Relaxed crystal structures

Nb2Zn17 (R-3m), relaxed in r2SCAN:
{"group": "R-3m", "cell": {"a": 8.61, "c": 12.668}, "sites": [["Nb", "6c", 0, 0, 0.3327], ["Zn", "6c", 0, 0, 0.1021], ["Zn", "9d", 0.5, 0, 0.5], ["Zn", "18f", 0.309, 0, 0], ["Zn", "18h", 0.1599, 0.8401, 0.4841]]}
